Relaxed structures: SnS2 on WSSe

In the stack, the two sheets are strained by up to about 3% to share a cell.

The stack (S10Se4Sn3W4), relaxed in r2SCAN+rVV10:
21
Lattice="6.4043 0 0 -3.2022 5.5463 0 0 0 23.7188" pbc="T T F"
S 0 1.849 6.987
S 3.202 1.849 6.987
S -1.601 4.623 6.986
S 1.601 4.622 6.987
W 0 0 8.529
W 3.203 0.001 8.529
W -1.601 2.774 8.53
W 1.601 2.772 8.53
Se -0.002 1.849 10.246
Se 3.203 1.849 10.248
Se -1.6 4.625 10.242
Se 1.602 4.619 10.244
S 4.578 0.172 13.795
S 1.379 2.019 13.793
S -1.826 3.864 13.797
Sn 0.31 0.17 15.253
Sn 3.513 2.019 15.253
Sn 0.31 3.867 15.253
S 2.444 0.169 16.707
S -0.757 2.018 16.708
S 2.444 3.868 16.707
